Relaxed surfaces of CeSiO4 (I41/amd)

Miller indices refer to the conventional cell with roughly a = 7.0 Å, c = 6.2 Å. A slab's termination, or an adsorbate's site, needn't be the most stable one. Unless it was free, the lattice is the bulk crystal's, which may come from another functional.

A (100) slab with CH3 added as an adsorbate (CCe6H3O24Si6, net moment 1 μB), relaxed in r2SCAN with the first 12 atoms held:
40
Lattice="6.2339 0 0 0 6.9956 0 0 0 25.0767" pbc="T T F"
O 0.383 1.756 6.633
O 5.838 5.244 6.633
O 4.354 0.518 7.679
Si 5.43 1.752 7.736
O 4.353 2.984 7.682
O 1.869 4.015 7.681
Si 0.791 5.247 7.735
O 1.867 6.482 7.681
Ce 2.211 1.749 7.82
Ce 4.01 5.249 7.822
O 0.164 1.752 9.078
O 6.058 5.247 9.079
O 2.805 1.751 10.045
O 3.403 5.248 10.023
O 4.903 0.494 11.303
Ce 0.718 1.752 11.308
Si 3.859 1.751 11.297
O 4.905 3.006 11.31
O 1.312 3.992 11.309
Si 2.355 5.246 11.277
Ce 5.496 5.252 11.266
O 1.313 6.501 11.312
O 3.396 5.244 12.542
O 2.833 1.746 12.576
O 0.186 1.728 13.577
O 6.021 5.23 13.634
Ce 3.959 5.217 14.689
Ce 2.268 1.72 14.761
Si 0.867 5.224 14.831
Si 5.481 1.724 14.941
O 1.9 3.986 14.905
O 1.902 6.46 14.915
O 4.41 0.48 15.023
O 4.411 2.97 15.025
O 0.439 1.729 16.044
O 6.061 5.217 16.131
C 0.257 5.17 17.487
H 0.767 4.225 17.682
H 0.912 6.018 17.697
H 5.616 5.242 18.132

A (100) slab with CH3 added as an adsorbate (CCe6H3O24Si6, net moment 0.3 μB), relaxed in r2SCAN with the first 12 atoms held:
40
Lattice="6.2339 0 0 0 6.9956 0 0 0 25.0767" pbc="T T F"
O 0.383 1.756 6.633
O 5.838 5.244 6.633
O 4.354 0.518 7.679
Si 5.43 1.752 7.736
O 4.353 2.984 7.682
O 1.869 4.015 7.681
Si 0.791 5.247 7.735
O 1.867 6.482 7.681
Ce 2.211 1.749 7.82
Ce 4.01 5.249 7.822
O 0.164 1.752 9.078
O 6.058 5.247 9.079
O 3.409 5.267 10.019
O 2.801 1.733 10.054
O 4.896 0.492 11.338
Ce 0.711 1.765 11.293
Si 3.851 1.75 11.31
O 4.898 3.005 11.292
O 1.32 3.991 11.263
Si 2.36 5.249 11.276
Ce 5.5 5.247 11.27
O 1.316 6.503 11.323
O 3.411 5.219 12.534
O 2.831 1.786 12.598
O 6.054 5.109 13.502
O 0.075 1.825 13.666
Ce 4.005 5.245 14.704
Ce 2.181 1.649 14.762
Si 0.803 5.15 14.834
O 1.865 6.397 14.804
O 4.324 0.478 14.966
O 1.905 3.936 14.955
Si 5.5 1.582 15.051
O 4.448 2.875 15.513
O 5.876 5.221 15.95
O 0.43 1.488 16.141
C 4.219 2.973 16.94
H 3.273 2.489 17.211
H 4.176 4.022 17.234
H 5.045 2.506 17.473

A (100) slab with CH3 added as an adsorbate (CCe6H3O24Si6, net moment 1 μB), relaxed in r2SCAN with the first 12 atoms held:
40
Lattice="6.2339 0 0 0 6.9956 0 0 0 25.0767" pbc="T T F"
O 0.383 1.756 6.633
O 5.838 5.244 6.633
O 4.354 0.518 7.679
Si 5.43 1.752 7.736
O 4.353 2.984 7.682
O 1.869 4.015 7.681
Si 0.791 5.247 7.735
O 1.867 6.482 7.681
Ce 2.211 1.749 7.82
Ce 4.01 5.249 7.822
O 0.164 1.752 9.078
O 6.058 5.247 9.079
O 2.805 1.751 10.043
O 3.403 5.245 10.023
O 4.903 0.493 11.301
Si 3.859 1.75 11.295
Ce 0.72 1.751 11.308
O 4.905 3.005 11.308
O 1.312 3.991 11.311
Si 2.354 5.246 11.277
Ce 5.494 5.251 11.266
O 1.312 6.501 11.308
O 3.395 5.248 12.542
O 2.832 1.745 12.573
O 0.186 1.739 13.574
O 6.024 5.257 13.634
Ce 3.959 5.242 14.691
Ce 2.269 1.739 14.76
Si 0.866 5.233 14.833
Si 5.481 1.742 14.938
O 1.898 3.994 14.9
O 1.903 6.467 14.926
O 4.415 0.494 15.022
O 4.409 2.985 15.02
O 0.436 1.752 16.043
O 6.058 5.216 16.134
H 0.489 3.849 17.533
C 0.223 4.905 17.465
H 1.064 5.536 17.762
H 5.622 5.117 18.132
